Relaxed structures: Fd-3m ZnGa2O4(100) on I-42d AgGaS2(101)

2 cells of ZnGa2O4(100) on 2 of AgGaS2(101), with [011] along [010]; the film is strained by +0.3% and −2.5% in the plane and +1.4% along its normal. The learned potential PET-MAD placed the film on the substrate, for up to three pairs of terminations. DFT then relaxed up to 6 Å on each side of the interface, with the rest of the substrate held and the rest of the film rigid, and the same atoms of each slab alone.

The interface (20 Ag, 56 Ga, 72 O, 40 S and 18 Zn atoms), relaxed in r2SCAN+rVV10:
206
Lattice="5.7346 0 0 0 11.8003 0 0 0 57.6" pbc="T T F"
S 0.87 5.686 6.677
S 3.737 11.586 6.677
Ag 2.686 4.28 7.137
Ag 5.554 10.181 7.137
Ag 5.454 1.109 7.921
Ag 2.586 7.009 7.921
S 4.417 3.369 8.451
S 1.55 9.27 8.451
Ga 0.081 5.209 8.715
Ga 2.948 11.109 8.715
S 1.679 1.091 9.442
S 4.546 6.991 9.442
Ga 2.863 2.936 10.095
Ga 5.731 8.836 10.095
S 1.426 4.65 10.511
S 4.293 10.55 10.511
Ag 0.019 0.664 11.316
Ag 2.886 6.564 11.316
S 4.084 2.476 11.959
S 1.216 8.376 11.959
Ag 0 4.3 12.585
Ag 2.867 10.2 12.585
S 1.434 0.329 13.402
S 4.301 6.229 13.402
Ga 2.867 2.046 13.838
Ga 0 7.947 13.838
S 1.651 3.87 14.465
S 4.518 9.77 14.465
Ga 2.867 5.693 15.091
Ga 0 11.593 15.091
S 4.301 1.511 15.528
S 1.434 7.411 15.528
Ag 0 3.44 16.344
Ag 2.867 9.34 16.344
S 4.084 5.263 16.971
S 1.216 11.163 16.971
Ag 2.867 1.186 17.597
Ag 0 7.087 17.597
S 1.434 3.115 18.413
S 4.301 9.015 18.413
Ga 2.867 4.833 18.85
Ga 0 10.733 18.85
S 4.518 0.756 19.477
S 1.651 6.657 19.477
Ga 0 2.58 20.103
Ga 2.867 8.48 20.103
S 4.301 4.298 20.54
S 1.434 10.198 20.54
Ag 2.867 0.326 21.356
Ag 0 6.227 21.356
S 1.216 2.15 21.983
S 4.084 8.05 21.983
Ag 2.867 3.973 22.609
Ag 0 9.873 22.609
S 4.301 0.002 23.425
S 1.434 5.902 23.425
Ga 0 1.72 23.862
Ga 2.867 7.62 23.862
S 4.518 3.543 24.488
S 1.651 9.443 24.488
Ga 0 5.367 25.115
Ga 2.867 11.267 25.115
S 4.351 7.118 25.514
S 1.342 1.115 25.612
Ag 2.889 2.959 26.316
Ag 5.686 9.126 26.341
S 1.159 4.819 27.016
S 4.118 10.931 26.985
Ag 2.795 6.641 27.415
Ag 5.533 1.019 27.869
S 1.614 8.706 28.216
S 4.034 2.981 28.623
Ga 5.434 4.726 28.731
Ga 3.013 10.367 28.933
S 1.751 0.447 29.349
S 4.39 6.552 29.384
Ga 0.145 8.181 29.823
S 4.66 9.953 30.488
Ga 3.12 3.302 30.67
S 0.844 4.044 30.777
O 1.158 7.584 31.311
Ga 2.017 0.415 31.534
O 3.344 1.809 31.7
O 3.431 4.822 31.698
Ga 1.869 5.949 31.718
O 2.227 10.534 32.167
Zn 0.885 9.089 32.618
Zn 0.666 2.865 32.856
O 1.4 1.054 33.203
Ga 3.525 10.383 33.526
Ga 3.65 4.722 33.646
O 2.234 6.188 33.561
O 4.386 0.205 33.663
Ga 3.37 1.786 33.654
O 4.88 6.164 33.669
O 4.926 9.064 33.719
O 4.812 3.171 33.824
O 2.225 3.405 33.868
Ga 3.661 7.517 33.938
O 2.309 8.863 33.949
Zn 0.338 0.301 34.7
Zn 0.687 6.185 34.827
O 3.445 1.88 35.69
O 3.548 4.581 35.719
O 3.518 10.435 35.68
Ga 4.92 3.213 35.84
Ga 2.077 3.267 35.824
O 3.612 7.76 35.83
Ga 4.988 9.168 35.833
O 0.607 1.882 35.928
Ga 2.126 9.117 35.862
O 0.663 10.513 35.877
O 0.646 4.587 35.953
O 0.68 7.796 35.958
Zn 3.507 0.263 36.807
Zn 3.531 6.121 36.888
O 1.971 3.242 37.825
O 5.07 3.242 37.824
O 1.971 9.142 37.825
O 5.07 9.142 37.824
Ga 0.653 1.766 37.93
Ga 0.653 4.716 37.932
Ga 0.653 7.666 37.93
Ga 0.653 10.616 37.932
O 1.971 0.291 38.038
O 5.07 0.291 38.038
O 1.971 6.191 38.038
O 5.07 6.192 38.038
Zn 3.521 3.242 39.014
Zn 3.521 9.142 39.014
O 0.653 1.639 39.928
O 0.653 4.845 39.928
O 0.653 7.539 39.928
O 0.653 10.745 39.928
Ga 2.087 0.292 40.042
Ga 4.954 0.292 40.042
Ga 2.087 6.192 40.042
Ga 4.954 6.192 40.042
O 3.521 1.639 40.155
O 3.52 4.844 40.156
O 3.521 7.539 40.155
O 3.52 10.744 40.156
Zn 0.653 3.241 41.069
Zn 0.653 9.142 41.069
O 2.203 0.292 42.045
O 4.838 0.292 42.045
O 2.203 6.192 42.045
O 4.838 6.192 42.045
Ga 3.521 1.766 42.153
Ga 3.52 4.716 42.151
Ga 3.521 7.666 42.153
Ga 3.52 10.617 42.151
O 2.203 3.241 42.259
O 4.838 3.241 42.259
O 2.203 9.142 42.259
O 4.838 9.142 42.259
Zn 0.653 0.291 43.234
Zn 0.653 6.192 43.234
O 3.521 1.895 44.149
O 3.52 4.589 44.149
O 3.521 7.795 44.149
O 3.52 10.489 44.149
Ga 2.087 3.242 44.262
Ga 4.954 3.242 44.262
Ga 2.087 9.142 44.262
Ga 4.954 9.143 44.262
O 0.653 1.894 44.376
O 0.654 4.589 44.375
O 0.653 7.794 44.376
O 0.654 10.489 44.375
Zn 3.604 0.292 45.273
Zn 3.604 6.192 45.273
O 1.959 3.227 46.276
O 5.075 3.239 46.267
O 1.959 9.127 46.276
O 5.075 9.139 46.267
O 1.982 0.316 46.369
Ga 0.625 1.764 46.363
Ga 0.634 4.727 46.371
O 1.982 6.216 46.369
Ga 0.625 7.664 46.363
Ga 0.634 10.627 46.371
O 5.104 0.302 46.514
O 5.104 6.202 46.514
Zn 3.54 3.121 47.449
Zn 3.54 9.021 47.449
Ga 2.236 0.31 48.246
Ga 2.236 6.21 48.246
O 0.767 4.882 48.345
O 0.767 10.782 48.345
O 0.754 1.635 48.472
O 3.507 4.788 48.533
O 0.754 7.536 48.472
O 3.507 10.688 48.533
O 3.586 1.547 48.598
O 3.586 7.447 48.598
Ga 5.042 0.294 48.746
Ga 5.042 6.194 48.746
Zn 1.183 3.271 49.424
Zn 1.183 9.171 49.424
Ga 3.602 4.547 50.478
Ga 3.602 10.447 50.478
O 4.981 5.609 50.56
O 4.981 11.509 50.56
O 2.223 3.616 50.923
O 2.223 9.516 50.923

The strained slab of Fd-3m ZnGa2O4(100) alone (36 Ga, 72 O and 18 Zn atoms), relaxed in r2SCAN+rVV10:
126
Lattice="5.7346 0 0 0 11.8003 0 0 0 33.6" pbc="T T F"
O 0.736 1.703 7.005
O 0.736 7.602 7.004
O 2.121 4.545 7.522
O 2.118 10.445 7.523
Ga 1.392 0.252 7.625
Ga 1.394 6.152 7.624
Zn 0.813 3.141 8.213
Zn 0.812 9.04 8.213
O 4.729 0.183 9.208
Ga 3.381 4.655 9.243
O 4.729 6.084 9.208
Ga 3.38 10.556 9.243
O 2.155 0.378 9.407
O 4.817 3.208 9.351
O 2.155 6.278 9.407
O 4.817 9.108 9.35
Ga 3.599 1.668 9.566
O 2.239 3.094 9.605
Ga 3.599 7.568 9.566
O 2.238 8.994 9.605
Zn 0.497 0.29 10.51
Zn 0.497 6.19 10.51
O 3.515 4.566 11.358
O 3.515 10.466 11.358
O 3.587 1.873 11.474
Ga 2.102 3.217 11.53
Ga 4.959 3.278 11.486
O 3.587 7.773 11.475
Ga 2.102 9.117 11.53
Ga 4.959 9.178 11.486
O 0.633 1.896 11.627
O 0.651 4.586 11.614
O 0.633 7.796 11.627
O 0.65 10.486 11.614
Zn 3.51 0.226 12.542
Zn 3.51 6.126 12.542
O 1.96 3.239 13.508
O 5.059 3.239 13.508
O 1.96 9.14 13.508
O 5.059 9.139 13.508
Ga 0.642 1.764 13.614
Ga 0.642 4.714 13.616
Ga 0.642 7.664 13.614
Ga 0.642 10.614 13.616
O 1.96 0.289 13.722
O 5.059 0.289 13.722
O 1.96 6.189 13.722
O 5.059 6.189 13.722
Zn 3.509 3.239 14.697
Zn 3.509 9.139 14.697
O 0.642 1.636 15.612
O 0.642 4.842 15.612
O 0.642 7.537 15.612
O 0.642 10.742 15.612
Ga 2.076 0.29 15.725
Ga 4.943 0.289 15.725
Ga 2.076 6.19 15.725
Ga 4.943 6.19 15.725
O 3.51 1.637 15.838
O 3.509 4.842 15.839
O 3.51 7.537 15.838
O 3.509 10.742 15.839
Zn 0.642 3.239 16.753
Zn 0.642 9.139 16.753
O 2.192 0.289 17.729
O 4.827 0.289 17.729
O 2.192 6.189 17.729
O 4.827 6.189 17.729
Ga 3.509 1.764 17.837
Ga 3.509 4.714 17.835
Ga 3.509 7.664 17.837
Ga 3.509 10.614 17.835
O 2.191 3.239 17.943
O 4.827 3.239 17.943
O 2.191 9.139 17.943
O 4.827 9.139 17.943
Zn 0.642 0.289 18.918
Zn 0.642 6.189 18.918
O 3.51 1.892 19.833
O 3.509 4.587 19.832
O 3.51 7.792 19.833
O 3.509 10.487 19.832
Ga 2.075 3.24 19.946
Ga 4.943 3.24 19.946
Ga 2.075 9.14 19.946
Ga 4.943 9.14 19.946
O 0.642 1.892 20.06
O 0.642 4.587 20.059
O 0.642 7.792 20.06
O 0.642 10.487 20.059
Zn 3.593 0.29 20.956
Zn 3.593 6.19 20.956
Ga 0.614 1.762 22.047
O 1.948 3.225 21.96
O 5.064 3.237 21.95
Ga 0.614 7.662 22.047
O 1.948 9.125 21.96
O 5.064 9.137 21.95
O 1.97 0.314 22.053
Ga 0.623 4.725 22.054
O 1.97 6.214 22.053
Ga 0.623 10.625 22.054
O 5.092 0.3 22.197
O 5.092 6.2 22.197
Zn 3.529 3.118 23.132
Zn 3.529 9.019 23.132
Ga 2.225 0.307 23.929
Ga 2.225 6.207 23.929
O 0.756 4.88 24.029
O 0.756 10.78 24.029
O 0.742 1.633 24.155
O 3.495 4.786 24.217
O 0.742 7.533 24.155
O 3.495 10.686 24.217
O 3.575 1.545 24.282
O 3.575 7.445 24.282
Ga 5.031 0.292 24.43
Ga 5.031 6.192 24.43
Zn 1.171 3.269 25.108
Zn 1.171 9.169 25.108
Ga 3.59 4.545 26.162
O 4.97 5.607 26.244
Ga 3.59 10.445 26.162
O 4.97 11.507 26.244
O 2.212 3.613 26.607
O 2.212 9.514 26.607

The interface (20 Ag, 56 Ga, 72 O, 40 S and 18 Zn atoms), relaxed in r2SCAN+rVV10:
206
Lattice="5.7346 0 0 0 11.8003 0 0 0 57.6" pbc="T T F"
S 0.87 5.686 6.873
S 3.737 11.586 6.873
Ag 2.686 4.28 7.333
Ag 5.554 10.181 7.333
Ag 5.454 1.109 8.117
Ag 2.586 7.009 8.117
S 4.417 3.369 8.647
S 1.55 9.27 8.647
Ga 0.081 5.209 8.911
Ga 2.948 11.109 8.911
S 1.679 1.091 9.638
S 4.546 6.991 9.638
Ga 2.863 2.936 10.291
Ga 5.731 8.836 10.291
S 1.426 4.65 10.707
S 4.293 10.55 10.707
Ag 0.019 0.664 11.512
Ag 2.886 6.564 11.512
S 4.084 2.476 12.155
S 1.216 8.376 12.155
Ag 0 4.3 12.781
Ag 2.867 10.2 12.781
S 1.434 0.329 13.598
S 4.301 6.229 13.598
Ga 2.867 2.046 14.034
Ga 0 7.947 14.034
S 1.651 3.87 14.661
S 4.518 9.77 14.661
Ga 2.867 5.693 15.287
Ga 0 11.593 15.287
S 4.301 1.511 15.724
S 1.434 7.411 15.724
Ag 0 3.44 16.54
Ag 2.867 9.34 16.54
S 4.084 5.263 17.167
S 1.216 11.163 17.167
Ag 2.867 1.186 17.793
Ag 0 7.087 17.793
S 1.434 3.115 18.61
S 4.301 9.015 18.61
Ga 2.867 4.833 19.046
Ga 0 10.733 19.046
S 4.518 0.756 19.673
S 1.651 6.657 19.673
Ga 0 2.58 20.299
Ga 2.867 8.48 20.299
S 4.301 4.298 20.736
S 1.434 10.198 20.736
Ag 2.867 0.326 21.552
Ag 0 6.227 21.552
S 1.216 2.15 22.179
S 4.084 8.05 22.179
Ag 2.867 3.973 22.805
Ag 0 9.873 22.805
S 4.301 0.002 23.621
S 1.434 5.902 23.621
Ga 0 1.72 24.058
Ga 2.867 7.62 24.058
S 4.518 3.543 24.684
S 1.651 9.443 24.684
Ga 0 5.367 25.311
Ga 2.867 11.267 25.311
S 1.435 1.173 25.703
S 4.213 7.024 25.776
Ag 5.423 9.121 26.269
Ag 2.65 3.232 26.445
S 4.082 11.034 27.233
S 1.106 5.003 27.3
Ag 2.534 6.988 27.752
Ag 0.309 0.972 27.909
S 4.317 2.749 28.289
S 1.214 9.007 28.36
Ga 5.311 4.617 29.015
Ga 2.689 10.593 28.985
S 4.283 6.612 29.537
S 1.799 0.643 29.884
Ga 0.086 8.639 30.248
Ga 3.548 2.078 30.291
S 3.808 9.752 30.804
O 5.579 4.251 30.858
S 2.571 3.803 31.279
O 4.907 1.334 31.354
Ga 5.273 5.909 31.536
O 0.658 7.346 31.49
O 0.804 10.022 31.492
Ga 5.335 11.376 31.61
Zn 0.45 2.8 32.176
Zn 0.599 8.69 32.884
O 4.699 5.72 33.34
Ga 3.223 4.094 33.484
O 4.799 11.484 33.498
O 2.224 11.544 33.59
Ga 3.422 1.198 33.744
O 4.683 2.721 33.705
O 2.121 5.659 33.675
O 1.985 2.563 33.82
O 4.667 8.576 33.827
Ga 3.412 10.107 33.775
Ga 3.357 7.026 33.87
O 2.182 8.585 33.887
Zn 0.512 5.649 34.715
Zn 0.645 11.594 34.736
O 3.391 4.04 35.616
O 3.443 1.355 35.691
Ga 4.837 2.74 35.733
O 3.433 9.96 35.737
Ga 1.958 2.702 35.763
O 3.437 7.239 35.776
Ga 4.853 8.612 35.822
O 0.523 1.354 35.915
O 0.515 4.074 35.892
O 0.54 7.259 35.896
Ga 1.995 8.609 35.852
O 0.557 9.961 35.892
Zn 3.397 5.567 36.822
Zn 3.408 11.585 36.838
O 1.851 2.711 37.791
O 4.95 2.711 37.791
O 1.851 8.611 37.791
O 4.95 8.611 37.791
Ga 0.534 1.236 37.899
Ga 0.534 4.186 37.897
Ga 0.534 7.136 37.899
Ga 0.534 10.086 37.897
O 1.851 5.661 38.005
O 4.95 5.661 38.005
O 1.851 11.561 38.005
O 4.95 11.561 38.005
Zn 3.401 2.711 38.98
Zn 3.401 8.611 38.98
O 0.533 1.108 39.895
O 0.534 4.314 39.895
O 0.533 7.008 39.895
O 0.534 10.214 39.895
Ga 1.968 5.661 40.008
Ga 4.835 5.66 40.008
Ga 1.968 11.561 40.008
Ga 4.835 11.56 40.008
O 3.401 1.108 40.122
O 3.401 4.313 40.121
O 3.401 7.008 40.122
O 3.401 10.213 40.121
Zn 0.534 2.711 41.036
Zn 0.534 8.611 41.036
O 2.083 5.661 42.012
O 4.719 5.661 42.012
O 2.083 11.561 42.012
O 4.719 11.561 42.012
Ga 3.401 1.236 42.118
Ga 3.401 4.186 42.12
Ga 3.401 7.136 42.118
Ga 3.401 10.086 42.12
O 2.083 2.711 42.226
O 4.719 2.711 42.226
O 2.083 8.611 42.226
O 4.719 8.611 42.226
Zn 0.534 5.661 43.201
Zn 0.534 11.561 43.201
O 3.401 1.364 44.115
O 3.401 4.058 44.116
O 3.401 7.264 44.115
O 3.401 9.958 44.116
Ga 1.967 2.71 44.229
Ga 4.835 2.711 44.229
Ga 1.967 8.61 44.229
Ga 4.835 8.611 44.229
O 0.533 1.363 44.342
O 0.534 4.058 44.343
O 0.533 7.263 44.342
O 0.534 9.959 44.343
Zn 3.381 5.658 45.223
Zn 3.381 11.558 45.223
O 1.853 2.708 46.242
O 4.951 2.716 46.237
O 1.853 8.608 46.242
O 4.951 8.616 46.237
Ga 0.519 1.232 46.325
Ga 0.554 4.172 46.347
Ga 0.519 7.133 46.325
Ga 0.554 10.073 46.347
O 4.949 5.629 46.38
O 1.841 5.666 46.419
O 4.949 11.529 46.38
O 1.841 11.567 46.419
Zn 3.406 2.793 47.435
Zn 3.406 8.693 47.435
O 0.478 1.052 48.298
Ga 4.779 5.606 48.316
O 0.478 6.953 48.298
Ga 4.779 11.506 48.316
O 0.532 4.339 48.412
Ga 1.971 5.719 48.402
O 0.532 10.239 48.412
Ga 1.971 11.62 48.402
O 3.453 1.118 48.59
O 3.337 4.418 48.561
O 3.453 7.018 48.59
O 3.337 10.318 48.561
Zn 0.492 2.64 49.637
Zn 0.492 8.54 49.637
Ga 3.335 2.115 50.385
Ga 3.335 8.016 50.385
O 1.721 1.606 50.663
O 1.721 7.506 50.663
O 4.772 2.939 50.758
O 4.772 8.839 50.758

The strained slab of Fd-3m ZnGa2O4(100) alone (36 Ga, 72 O and 18 Zn atoms), relaxed in r2SCAN+rVV10:
126
Lattice="5.7346 0 0 0 11.8003 0 0 0 33.6" pbc="T T F"
O 0.798 4.01 7.086
O 0.639 7.268 7.112
O 0.302 10.236 7.059
O 4.526 1.423 7.633
Ga 0.76 5.647 7.61
Ga 5.293 11.633 7.659
Zn 0.428 8.741 8.207
Zn 0.224 2.758 8.284
Ga 3.414 1.294 9.34
O 1.946 5.704 9.307
O 4.533 5.693 9.298
O 2.131 11.632 9.316
O 2.023 2.727 9.489
Ga 3.29 7.144 9.536
O 4.567 8.636 9.537
O 4.693 11.459 9.496
Ga 3.248 4.275 9.591
O 2.002 8.656 9.562
Ga 3.275 10.158 9.636
O 4.613 2.883 9.692
Zn 0.344 5.665 10.557
Zn 0.614 11.575 10.565
O 3.317 1.392 11.449
Ga 1.862 2.696 11.538
O 3.246 4.1 11.521
O 3.3 7.275 11.484
Ga 4.72 2.735 11.611
Ga 1.862 8.61 11.591
Ga 4.747 8.632 11.572
O 3.298 9.961 11.551
O 0.444 1.375 11.692
O 0.433 4.08 11.704
O 0.425 7.27 11.687
O 0.453 9.965 11.697
Zn 3.301 5.686 12.643
Zn 3.314 11.627 12.613
O 1.758 2.722 13.584
O 4.857 2.722 13.584
O 1.758 8.622 13.584
O 4.857 8.622 13.584
Ga 0.44 1.248 13.692
Ga 0.441 4.197 13.69
Ga 0.44 7.148 13.692
Ga 0.441 10.098 13.69
O 1.758 5.672 13.798
O 4.857 5.673 13.798
O 1.758 11.572 13.798
O 4.857 11.573 13.798
Zn 3.308 2.722 14.773
Zn 3.308 8.622 14.773
O 0.44 1.119 15.688
O 0.441 4.325 15.688
O 0.44 7.019 15.688
O 0.441 10.225 15.688
Ga 1.874 5.672 15.801
Ga 4.741 5.671 15.801
Ga 1.874 11.572 15.801
Ga 4.741 11.572 15.801
O 3.308 1.12 15.915
O 3.307 4.325 15.914
O 3.308 7.02 15.915
O 3.307 10.225 15.914
Zn 0.44 2.722 16.829
Zn 0.44 8.623 16.829
O 1.99 5.672 17.805
O 4.625 5.672 17.805
O 1.99 11.572 17.805
O 4.625 11.572 17.805
Ga 3.308 1.247 17.91
Ga 3.308 4.198 17.913
Ga 3.308 7.147 17.91
Ga 3.308 10.098 17.913
O 1.99 2.723 18.019
O 4.625 2.722 18.019
O 1.99 8.623 18.019
O 4.625 8.622 18.019
Zn 0.44 5.672 18.994
Zn 0.44 11.572 18.994
O 3.308 1.375 19.908
O 3.308 4.069 19.909
O 3.308 7.275 19.908
O 3.308 9.969 19.909
Ga 1.874 2.721 20.022
Ga 4.742 2.722 20.022
Ga 1.874 8.622 20.022
Ga 4.742 8.622 20.022
O 0.44 1.375 20.135
O 0.441 4.07 20.136
O 0.44 7.275 20.135
O 0.441 9.97 20.136
Zn 3.288 5.67 21.016
Zn 3.288 11.57 21.016
O 1.76 2.72 22.035
O 4.858 2.727 22.03
O 1.76 8.62 22.035
O 4.858 8.627 22.03
Ga 0.426 1.244 22.118
Ga 0.461 4.184 22.14
Ga 0.426 7.144 22.118
Ga 0.461 10.084 22.14
O 4.856 5.641 22.173
O 1.747 5.678 22.212
O 4.856 11.541 22.173
O 1.747 11.578 22.212
Zn 3.313 2.804 23.228
Zn 3.313 8.704 23.228
O 0.384 1.064 24.09
Ga 4.685 5.617 24.109
O 0.384 6.964 24.09
Ga 4.685 11.518 24.109
O 0.439 4.35 24.205
Ga 1.877 5.731 24.195
O 0.439 10.25 24.205
Ga 1.877 11.631 24.195
O 3.36 1.129 24.383
O 3.244 4.429 24.354
O 3.36 7.029 24.383
O 3.244 10.329 24.354
Zn 0.399 2.651 25.43
Zn 0.399 8.551 25.43
Ga 3.242 2.127 26.178
Ga 3.242 8.027 26.178
O 1.628 1.617 26.456
O 1.628 7.517 26.456
O 4.678 2.95 26.551
O 4.678 8.851 26.551

The interface (20 Ag, 56 Ga, 72 O, 40 S and 18 Zn atoms), relaxed in r2SCAN+rVV10:
206
Lattice="5.7346 0 0 0 11.8003 0 0 0 57.6" pbc="T T F"
S 4.384 3.413 6.608
S 1.516 9.313 6.608
S 1.589 1.16 7.404
S 4.456 7.06 7.404
Ga 5.394 5.062 7.619
Ga 2.527 10.963 7.619
Ga 2.873 2.864 8.174
Ga 0.005 8.764 8.174
S 1.555 4.713 8.734
S 4.422 10.613 8.734
Ag 0.126 0.816 9.443
Ag 2.994 6.716 9.443
S 4.058 2.475 10.113
S 1.191 8.375 10.113
Ag 5.728 4.291 10.706
Ag 2.861 10.191 10.706
S 1.434 0.329 11.561
S 4.301 6.229 11.561
Ga 2.867 2.046 11.997
Ga 0 7.947 11.997
S 1.651 3.87 12.624
S 4.518 9.77 12.624
Ga 2.867 5.693 13.25
Ga 0 11.593 13.25
S 4.301 1.511 13.687
S 1.434 7.411 13.687
Ag 0 3.44 14.503
Ag 2.867 9.34 14.503
S 4.084 5.263 15.13
S 1.216 11.163 15.13
Ag 2.867 1.186 15.756
Ag 0 7.087 15.756
S 1.434 3.115 16.573
S 4.301 9.015 16.573
Ga 2.867 4.833 17.009
Ga 0 10.733 17.009
S 4.518 0.756 17.636
S 1.651 6.657 17.636
Ga 0 2.58 18.262
Ga 2.867 8.48 18.262
S 4.301 4.298 18.699
S 1.434 10.198 18.699
Ag 2.867 0.326 19.515
Ag 0 6.227 19.515
S 1.216 2.15 20.142
S 4.084 8.05 20.142
Ag 2.867 3.973 20.768
Ag 0 9.873 20.768
S 4.301 0.002 21.584
S 1.434 5.902 21.584
Ga 0 1.72 22.021
Ga 2.867 7.62 22.021
S 4.518 3.543 22.648
S 1.651 9.443 22.648
Ga 0 5.367 23.274
Ga 2.867 11.267 23.274
S 1.434 1.184 23.711
S 4.301 7.085 23.711
Ag 2.867 3.113 24.527
Ag 0 9.014 24.527
S 1.216 4.937 25.154
S 4.084 10.837 25.154
Ag 0.08 0.799 25.828
Ag 2.998 6.651 25.843
S 4.315 2.723 26.584
S 1.482 8.594 26.551
Ga 0.015 4.451 27.018
Ga 2.883 10.342 27.015
S 1.67 0.335 27.741
S 4.516 6.213 27.815
Ga 0.065 8.056 28.237
Ga 2.889 2.196 28.284
S 4.371 9.792 28.647
S 1.428 3.911 28.699
Ag 5.65 11.73 29.594
Ag 2.88 5.649 29.849
S 4.048 1.769 30.23
S 1.289 7.643 30.16
Ag 5.14 4.009 30.489
Ag 2.687 9.669 30.554
O 1.542 11.594 31.325
O 1.256 2.925 31.517
Ga 2.234 1.446 31.603
Ga 5.355 7.441 31.633
O 4.428 5.843 31.698
O 4.462 9.008 31.858
Zn 1.217 10.547 32.814
Zn 1.32 4.088 32.901
O 2.867 1.444 33.51
Ga 4.156 5.897 33.627
O 5.563 7.328 33.595
O 5.425 1.429 33.727
O 2.927 7.335 33.741
Ga 4.116 8.812 33.693
Ga 4.185 0.026 33.941
Ga 4.226 2.863 33.911
O 2.927 4.342 33.872
O 5.48 4.359 33.916
O 2.859 10.38 33.892
O 5.479 10.378 33.961
Zn 1.351 7.346 34.801
Zn 1.284 1.445 34.852
O 4.168 3.045 35.827
O 4.193 5.738 35.766
O 4.178 8.965 35.759
Ga 2.764 4.436 35.904
Ga 5.613 4.438 35.904
Ga 2.737 10.274 35.902
Ga 5.605 10.277 35.917
O 4.148 11.656 35.852
O 1.323 3.059 35.986
O 1.322 5.75 36.002
O 1.308 8.947 36.005
O 1.311 11.658 36.01
Zn 4.178 7.349 36.879
Zn 4.18 1.457 36.961
O 2.631 4.402 37.893
O 5.731 4.402 37.894
O 2.631 10.302 37.893
O 5.731 10.302 37.894
Ga 1.314 2.927 38.001
Ga 1.314 5.877 37.999
Ga 1.314 8.827 38.001
Ga 1.314 11.777 37.999
O 2.632 1.452 38.107
O 5.731 1.452 38.107
O 2.632 7.352 38.107
O 5.731 7.352 38.107
Zn 4.181 4.402 39.083
Zn 4.181 10.302 39.083
O 1.314 0.104 39.997
O 1.313 2.799 39.998
O 1.314 6.005 39.997
O 1.313 8.699 39.998
Ga 2.748 1.451 40.111
Ga 5.615 1.451 40.111
Ga 2.748 7.351 40.111
Ga 5.615 7.351 40.111
O 4.181 0.104 40.224
O 4.181 2.799 40.224
O 4.181 6.004 40.224
O 4.181 8.699 40.224
Zn 1.314 4.402 41.139
Zn 1.314 10.302 41.139
O 2.863 1.451 42.114
O 5.499 1.452 42.114
O 2.863 7.351 42.114
O 5.499 7.352 42.114
Ga 4.181 2.927 42.22
Ga 4.181 5.877 42.222
Ga 4.181 8.827 42.22
Ga 4.181 11.777 42.222
O 2.863 4.402 42.328
O 5.499 4.402 42.328
O 2.863 10.302 42.328
O 5.499 10.302 42.328
Zn 1.314 1.452 43.303
Zn 1.314 7.352 43.303
O 4.181 3.054 44.218
O 4.181 5.749 44.218
O 4.181 8.955 44.218
O 4.181 11.649 44.218
Ga 2.747 4.401 44.331
Ga 5.615 4.401 44.331
Ga 2.747 10.301 44.331
Ga 5.615 10.302 44.331
O 1.313 3.054 44.444
O 1.314 5.749 44.445
O 1.313 8.954 44.444
O 1.314 11.649 44.445
Zn 4.098 1.451 45.342
Zn 4.098 7.351 45.342
O 0.008 4.416 46.345
O 2.626 4.404 46.335
O 0.008 10.316 46.345
O 2.626 10.304 46.335
O 5.72 1.427 46.438
Ga 1.333 2.916 46.44
Ga 1.342 5.879 46.432
O 5.72 7.327 46.438
Ga 1.333 8.816 46.44
Ga 1.342 11.78 46.432
O 2.598 1.441 46.583
O 2.598 7.341 46.583
Zn 4.162 4.522 47.517
Zn 4.162 10.423 47.517
Ga 5.465 1.433 48.315
Ga 5.465 7.333 48.315
O 1.2 2.761 48.414
O 1.2 8.661 48.414
O 1.214 0.108 48.541
O 1.214 6.008 48.541
O 4.195 2.855 48.602
O 4.195 8.755 48.602
O 4.115 0.196 48.667
O 4.115 6.096 48.667
Ga 2.659 1.449 48.815
Ga 2.659 7.349 48.815
Zn 0.784 4.372 49.493
Zn 0.784 10.272 49.493
Ga 4.1 3.096 50.547
Ga 4.1 8.996 50.547
O 2.72 2.034 50.629
O 2.72 7.934 50.629
O 5.479 4.027 50.992
O 5.479 9.928 50.992
